Relaxed structures: P63/mmc Ti(10-10) on Cmcm DyCl3(001)

8 cells of Ti(10-10) on 5 of DyCl3(001), with [1-213] along [510]; the film is strained by +1.8% and +0.7% in the plane and −1.0% along its normal. The learned potential PET-MAD placed the film on the substrate, for up to three pairs of terminations. DFT then relaxed up to 6 Å on each side of the interface, with the rest of the substrate held and the rest of the film rigid, and the same atoms of each slab alone.

The interface (Cl75Dy25Ti80), relaxed in r2SCAN+rVV10:
180
Lattice="-9.4423 -5.8993 0 9.4423 -5.8993 0 0 0 46.08" pbc="T T F"
Cl -5.667 -7.93 6.977
Cl -1.891 -7.93 6.977
Cl 1.886 -7.93 6.977
Cl 5.663 -7.93 6.977
Cl -0.002 -2.031 6.977
Cl -7.555 -4.896 8.516
Cl -3.779 -4.896 8.516
Cl -0.002 -4.896 8.516
Cl 3.775 -4.896 8.516
Cl 7.552 -4.896 8.516
Dy -3.781 -8.891 8.651
Dy -0.004 -8.891 8.651
Dy 3.773 -8.891 8.651
Dy -1.892 -2.992 8.651
Dy 1.885 -2.992 8.651
Cl -5.667 -7.62 10.194
Cl -1.89 -7.62 10.194
Cl 1.886 -7.62 10.194
Cl 5.663 -7.62 10.194
Cl -0.002 -1.72 10.194
Cl 0.001 -10.062 11.309
Cl -5.664 -4.163 11.309
Cl -1.887 -4.163 11.309
Cl 1.89 -4.163 11.309
Cl 5.667 -4.163 11.309
Dy -1.889 -8.768 12.877
Dy 1.889 -8.768 12.877
Cl -7.554 -6.913 12.877
Cl -3.777 -6.913 12.877
Cl 0 -6.913 12.877
Cl 3.777 -6.913 12.877
Cl 7.554 -6.913 12.877
Dy -3.777 -2.869 12.877
Dy 0 -2.869 12.877
Dy 3.777 -2.869 12.877
Cl 0 -10.056 14.429
Cl -5.665 -4.157 14.429
Cl -1.889 -4.157 14.429
Cl 1.888 -4.157 14.429
Cl 5.665 -4.157 14.429
Cl -5.665 -7.641 15.556
Cl -1.889 -7.641 15.556
Cl 1.889 -7.641 15.556
Cl 5.665 -7.641 15.556
Cl 0 -1.742 15.556
Dy -3.777 -8.929 17.109
Dy 0 -8.929 17.109
Dy 3.777 -8.929 17.109
Cl -7.554 -4.886 17.109
Cl -3.777 -4.886 17.109
Cl 0 -4.886 17.109
Cl 3.777 -4.886 17.109
Cl 7.554 -4.886 17.109
Dy -1.889 -3.03 17.109
Dy 1.889 -3.03 17.109
Cl -5.665 -7.641 18.661
Cl -1.889 -7.641 18.661
Cl 1.889 -7.641 18.661
Cl 5.665 -7.641 18.661
Cl 0 -1.742 18.661
Cl 0 -10.056 19.788
Cl -5.665 -4.157 19.788
Cl -1.889 -4.157 19.788
Cl 1.888 -4.157 19.788
Cl 5.665 -4.157 19.788
Dy -1.889 -8.768 21.34
Dy 1.889 -8.768 21.34
Cl -7.554 -6.913 21.34
Cl -3.777 -6.913 21.34
Cl 0 -6.913 21.34
Cl 3.777 -6.913 21.34
Cl 7.554 -6.913 21.34
Dy -3.777 -2.869 21.34
Dy 0 -2.869 21.34
Dy 3.777 -2.869 21.34
Cl -0.067 -10.043 22.819
Cl -5.598 -4.147 22.817
Cl -1.897 -4.136 22.941
Cl 5.668 -4.14 22.942
Cl 1.89 -3.972 22.926
Cl -5.505 -7.316 24.022
Cl -0.161 -1.409 24.015
Cl -1.762 -7.552 24.207
Cl 5.53 -7.541 24.201
Cl 1.894 -8.09 24.375
Dy -3.715 -8.806 25.421
Dy -1.959 -2.889 25.416
Dy 1.882 -2.252 25.481
Cl 0.21 -4.288 25.631
Cl 3.545 -4.294 25.658
Cl -1.768 -10.661 25.765
Cl -3.903 -4.747 25.765
Cl -7.558 -5.183 26.11
Dy -0.067 -8.647 26.361
Dy 3.845 -8.628 26.367
Cl 1.851 -6.52 26.867
Cl -1.581 -6.259 27.147
Cl 5.351 -6.26 27.151
Cl -5.274 -7.508 27.433
Cl -0.386 -1.609 27.432
Ti -3.137 -4.558 28.233
Ti 6.917 -4.562 28.236
Ti 1.892 -10.442 28.505
Ti 1.896 -4.666 28.534
Ti -2.822 -7.812 28.562
Ti -2.835 -1.91 28.563
Ti 1.891 -1.826 28.686
Ti 1.889 -7.822 28.812
Ti -0.416 -6.239 29.315
Ti 4.209 -6.247 29.329
Ti -0.467 -3.378 29.272
Ti 4.255 -3.378 29.277
Ti -5.166 -6.082 29.416
Ti 8.953 -6.082 29.414
Ti -0.426 -9.138 29.472
Ti 4.209 -9.137 29.473
Ti -2.844 -9.257 30.93
Ti -7.549 -6.194 30.935
Ti -2.813 -6.212 30.908
Ti 6.602 -6.211 30.91
Ti -2.814 -3.357 30.929
Ti 1.894 -6.213 31.032
Ti 1.892 -3.317 30.975
Ti 1.893 -9.244 31.13
Ti -5.164 -7.702 31.706
Ti -0.49 -1.803 31.704
Ti -0.478 -7.691 31.803
Ti 4.265 -7.693 31.808
Ti -0.452 -4.757 31.809
Ti 4.237 -4.756 31.811
Ti -0.489 -10.684 31.874
Ti -5.165 -4.786 31.874
Ti -2.827 -7.721 33.493
Ti 1.894 -7.721 33.493
Ti -7.548 -4.771 33.493
Ti -2.827 -4.771 33.493
Ti 1.894 -4.771 33.493
Ti 6.615 -4.771 33.493
Ti -2.827 -1.821 33.493
Ti 1.894 -1.821 33.493
Ti -0.465 -9.19 34.31
Ti -5.186 -6.24 34.31
Ti -0.465 -6.24 34.31
Ti 4.256 -6.24 34.31
Ti -5.186 -3.291 34.31
Ti -0.465 -3.291 34.31
Ti 4.256 -3.291 34.31
Ti -0.465 -0.341 34.31
Ti -2.835 -9.199 36.014
Ti 1.886 -9.199 36.014
Ti -7.556 -6.249 36.014
Ti -2.835 -6.249 36.014
Ti 1.886 -6.249 36.014
Ti 6.607 -6.249 36.014
Ti -2.835 -3.3 36.014
Ti 1.886 -3.3 36.014
Ti -0.475 -10.668 36.797
Ti -5.196 -7.718 36.797
Ti -0.475 -7.718 36.797
Ti 4.246 -7.718 36.797
Ti -5.196 -4.769 36.797
Ti -0.475 -4.769 36.797
Ti 4.246 -4.769 36.797
Ti -0.475 -1.819 36.797
Ti -2.835 -7.737 38.385
Ti 1.886 -7.737 38.385
Ti -7.556 -4.788 38.385
Ti -2.835 -4.787 38.385
Ti 1.886 -4.787 38.385
Ti 6.607 -4.787 38.385
Ti -2.835 -1.838 38.385
Ti 1.886 -1.838 38.385
Ti -0.479 -9.203 39.15
Ti -5.201 -6.253 39.15
Ti -0.479 -6.253 39.15
Ti 4.242 -6.253 39.15
Ti -5.201 -3.304 39.15
Ti -0.479 -3.304 39.15
Ti 4.242 -3.303 39.15
Ti -0.479 -0.354 39.15

The strained slab of P63/mmc Ti(10-10) alone (Ti80), relaxed in r2SCAN+rVV10:
80
Lattice="-9.4423 -5.8993 0 9.4423 -5.8993 0 0 0 24" pbc="T T F"
Ti -2.835 -7.788 6.678
Ti 1.886 -7.788 6.678
Ti -7.556 -4.838 6.678
Ti -2.835 -4.838 6.678
Ti 1.886 -4.838 6.678
Ti 6.607 -4.838 6.678
Ti -2.835 -1.888 6.678
Ti 1.886 -1.888 6.678
Ti -0.471 -9.262 7.464
Ti -5.192 -6.312 7.464
Ti -0.471 -6.312 7.464
Ti 4.25 -6.312 7.464
Ti -5.192 -3.363 7.464
Ti -0.471 -3.363 7.464
Ti 4.25 -3.363 7.464
Ti -0.471 -0.413 7.464
Ti -2.832 -9.264 9.069
Ti 1.889 -9.264 9.069
Ti -7.553 -6.314 9.069
Ti -2.832 -6.314 9.069
Ti 1.889 -6.314 9.069
Ti 6.611 -6.314 9.069
Ti -2.832 -3.364 9.069
Ti 1.889 -3.364 9.069
Ti -0.47 -10.737 9.886
Ti -5.191 -7.787 9.886
Ti -0.47 -7.787 9.886
Ti 4.251 -7.787 9.886
Ti -5.191 -4.837 9.886
Ti -0.47 -4.837 9.886
Ti 4.251 -4.837 9.886
Ti -0.47 -1.888 9.886
Ti -2.83 -7.79 11.588
Ti 1.891 -7.79 11.588
Ti -7.551 -4.84 11.588
Ti -2.83 -4.84 11.588
Ti 1.891 -4.84 11.588
Ti 6.612 -4.84 11.588
Ti -2.83 -1.891 11.588
Ti 1.891 -1.891 11.588
Ti -0.468 -9.259 12.405
Ti -5.189 -6.309 12.405
Ti -0.468 -6.309 12.405
Ti 4.253 -6.309 12.405
Ti -5.189 -3.36 12.405
Ti -0.468 -3.36 12.405
Ti 4.253 -3.36 12.405
Ti -0.468 -0.41 12.405
Ti -2.838 -9.268 14.11
Ti 1.883 -9.268 14.11
Ti -7.559 -6.318 14.11
Ti -2.838 -6.318 14.11
Ti 1.883 -6.318 14.11
Ti 6.604 -6.318 14.11
Ti -2.838 -3.369 14.11
Ti 1.883 -3.369 14.11
Ti -0.478 -10.737 14.893
Ti -5.199 -7.787 14.893
Ti -0.478 -7.787 14.893
Ti 4.243 -7.787 14.893
Ti -5.199 -4.838 14.893
Ti -0.478 -4.838 14.893
Ti 4.243 -4.838 14.893
Ti -0.478 -1.888 14.893
Ti -2.838 -7.806 16.48
Ti 1.883 -7.806 16.48
Ti -7.559 -4.856 16.48
Ti -2.838 -4.856 16.48
Ti 1.883 -4.856 16.48
Ti 6.604 -4.856 16.48
Ti -2.838 -1.907 16.48
Ti 1.883 -1.907 16.48
Ti -0.482 -9.272 17.245
Ti -5.203 -6.322 17.245
Ti -0.482 -6.322 17.245
Ti 4.239 -6.322 17.245
Ti -5.203 -3.373 17.245
Ti -0.482 -3.373 17.245
Ti 4.239 -3.373 17.245
Ti -0.482 -0.423 17.245
